Relaxed structures: P-6m2 WC(10-10) on Pm-3m ZrRu(100)

5 cells of WC(10-10) on 4 of ZrRu(100), with [2-423] along [010]; the film is strained by +2.7% and +0.2% in the plane and −0.9% along its normal. The learned potential PET-MAD placed the film on the substrate, for up to three pairs of terminations. DFT then relaxed up to 6 Å on each side of the interface, with the rest of the substrate held and the rest of the film rigid, and the same atoms of each slab alone.

The interface (25 C, 16 Ru, 25 W and 16 Zr atoms), relaxed in r2SCAN+rVV10:
82
Lattice="6.5082 0 0 0 6.5082 0 0 0 38.4" pbc="T T F"
Ru 1.625 1.621 7.285
Ru 4.88 1.621 7.285
Ru 1.625 4.875 7.285
Ru 4.88 4.875 7.285
Zr 3.253 3.247 8.538
Zr 6.507 3.247 8.538
Zr 3.253 6.502 8.538
Zr 6.507 6.502 8.538
Ru 1.626 1.624 10.271
Ru 4.88 1.624 10.271
Ru 1.626 4.878 10.271
Ru 4.88 4.878 10.271
Zr 0 0 11.829
Zr 3.254 0 11.829
Zr 0 3.254 11.829
Zr 3.254 3.254 11.829
Ru 1.615 1.596 13.465
Ru 4.866 1.595 13.482
Ru 1.615 4.851 13.476
Ru 4.87 4.851 13.464
Zr 3.216 3.177 15.107
Zr 6.46 3.206 15.096
Zr 3.246 6.437 15.11
Zr 6.494 6.463 15.102
Ru 1.582 1.548 16.664
Ru 4.842 1.535 16.743
Ru 1.591 4.79 16.66
Ru 4.844 4.803 16.666
Zr 0.199 0.035 18.415
Zr 2.959 2.939 18.43
Zr 6.274 3.369 18.402
Zr 3.376 6.17 18.434
C 1.522 4.618 20.146
C 2.829 1.954 20.411
C 5.394 3.312 20.424
C 0.22 0.712 20.488
C 4.146 5.91 20.469
W 4.772 1.349 21.141
W 0.893 2.634 21.125
W 3.486 3.974 21.145
W 6.072 5.248 21.14
W 2.146 0.045 21.158
C 5.423 0.049 22.829
C 1.52 1.347 22.837
C 4.124 2.642 22.819
C 0.229 3.944 22.794
C 2.812 5.247 22.811
W 3.473 0.695 23.65
W 6.076 1.996 23.647
W 2.169 3.297 23.643
W 4.774 4.598 23.646
W 0.867 5.898 23.649
C 0.219 0.693 25.319
C 2.822 1.994 25.319
C 5.425 3.296 25.319
C 1.52 4.598 25.319
C 4.124 5.899 25.319
W 2.168 0.043 26.147
W 4.771 1.344 26.147
W 0.867 2.646 26.147
W 3.47 3.947 26.147
W 6.073 5.249 26.147
C 5.422 0.042 27.806
C 1.517 1.343 27.806
C 4.12 2.645 27.806
C 0.215 3.946 27.806
C 2.819 5.248 27.806
W 3.47 0.694 28.654
W 6.074 1.996 28.654
W 2.169 3.298 28.654
W 4.772 4.599 28.654
W 0.867 5.901 28.654
C 0.214 0.692 30.357
C 2.818 1.993 30.357
C 5.421 3.295 30.357
C 1.516 4.597 30.357
C 4.119 5.898 30.357
W 2.167 0.041 31.056
W 4.77 1.343 31.056
W 0.865 2.644 31.056
W 3.469 3.946 31.056
W 6.072 5.248 31.056

The strained slab of P-6m2 WC(10-10) alone (25 C and 25 W atoms), relaxed in r2SCAN+rVV10:
50
Lattice="6.5082 0 0 0 6.5082 0 0 0 24" pbc="T T F"
C 0.073 0.4 6.747
C 2.676 1.702 6.747
C 5.279 3.003 6.747
C 1.374 4.305 6.747
C 3.978 5.606 6.747
W 4.629 1.051 7.323
W 0.724 2.353 7.323
W 3.327 3.654 7.323
W 5.93 4.956 7.323
W 2.025 6.257 7.323
C 1.375 1.051 9.033
C 3.978 2.352 9.033
C 0.073 3.654 9.033
C 2.676 4.956 9.033
C 5.279 6.257 9.033
W 3.327 0.4 9.848
W 5.93 1.702 9.848
W 2.026 3.003 9.848
W 4.629 4.305 9.848
W 0.724 5.607 9.848
C 0.074 0.4 11.52
C 2.677 1.701 11.52
C 5.281 3.003 11.52
C 1.376 4.305 11.52
C 3.979 5.606 11.52
W 4.627 1.051 12.348
W 0.722 2.353 12.348
W 3.325 3.655 12.348
W 5.928 4.956 12.348
W 2.023 6.258 12.348
C 1.372 1.05 14.008
C 3.976 2.352 14.008
C 0.071 3.654 14.008
C 2.674 4.955 14.008
C 5.277 6.257 14.008
W 3.326 0.401 14.855
W 5.929 1.703 14.855
W 2.024 3.005 14.855
W 4.627 4.306 14.855
W 0.722 5.608 14.855
C 0.07 0.399 16.558
C 2.673 1.701 16.558
C 5.276 3.002 16.558
C 1.371 4.304 16.558
C 3.974 5.606 16.558
W 4.626 1.05 17.257
W 0.721 2.352 17.257
W 3.324 3.653 17.257
W 5.927 4.955 17.257
W 2.022 6.256 17.257

The interface (25 C, 16 Ru, 25 W and 16 Zr atoms), relaxed in r2SCAN+rVV10:
82
Lattice="6.5082 0 0 0 6.5082 0 0 0 38.4" pbc="T T F"
Zr 0 0.003 7.39
Zr 3.254 0.003 7.39
Zr 0 3.257 7.39
Zr 3.254 3.257 7.39
Ru 1.626 1.625 8.942
Ru 4.88 1.625 8.942
Ru 1.626 4.879 8.942
Ru 4.88 4.879 8.942
Zr 0.004 0.003 10.635
Zr 3.259 0.003 10.635
Zr 0.004 3.257 10.635
Zr 3.259 3.257 10.635
Ru 1.627 1.627 12.256
Ru 4.881 1.627 12.256
Ru 1.627 4.881 12.256
Ru 4.881 4.881 12.256
Zr 0.003 3.253 13.835
Zr 3.257 3.255 13.926
Zr 6.506 6.504 13.889
Zr 3.255 6.507 13.971
Ru 1.645 1.619 15.444
Ru 4.869 1.614 15.483
Ru 1.652 4.897 15.487
Ru 4.855 4.885 15.481
Zr 0.03 3.212 16.95
Zr 6.499 0.008 17.116
Zr 3.221 3.285 17.251
Zr 3.293 0.013 17.474
Ru 1.513 1.683 18.502
Ru 5.254 4.597 18.596
Ru 4.944 1.786 18.669
Ru 1.464 4.929 18.65
C 5.301 0.543 20.334
C 4.066 3.082 20.309
C 0.126 4.462 20.266
C 2.683 5.699 20.287
C 1.41 1.822 20.454
W 3.361 1.161 21.041
W 5.977 2.468 21.093
W 2.076 3.75 21.07
W 4.658 5.082 21.078
W 0.759 6.392 21.067
C 2.722 2.464 22.747
C 5.317 3.778 22.734
C 1.412 5.079 22.731
C 4.002 6.382 22.734
C 0.101 1.175 22.757
W 2.059 0.519 23.574
W 4.663 1.823 23.576
W 0.768 3.129 23.575
W 3.362 4.424 23.57
W 5.966 5.73 23.567
C 5.316 0.521 25.244
C 1.411 1.823 25.244
C 4.015 3.124 25.244
C 0.11 4.426 25.244
C 2.713 5.727 25.244
W 3.361 1.173 26.073
W 5.964 2.474 26.073
W 2.059 3.776 26.073
W 4.662 5.077 26.073
W 0.757 6.379 26.073
C 0.106 1.172 27.732
C 2.71 2.473 27.732
C 5.313 3.775 27.732
C 1.408 5.077 27.732
C 4.011 6.378 27.732
W 2.059 0.523 28.58
W 4.663 1.824 28.58
W 0.758 3.126 28.58
W 3.361 4.428 28.58
W 5.964 5.729 28.58
C 5.312 0.52 30.283
C 1.407 1.822 30.283
C 4.01 3.123 30.283
C 0.105 4.425 30.283
C 2.708 5.727 30.283
W 3.36 1.171 30.982
W 5.963 2.473 30.982
W 2.058 3.774 30.982
W 4.661 5.076 30.982
W 0.756 6.378 30.982
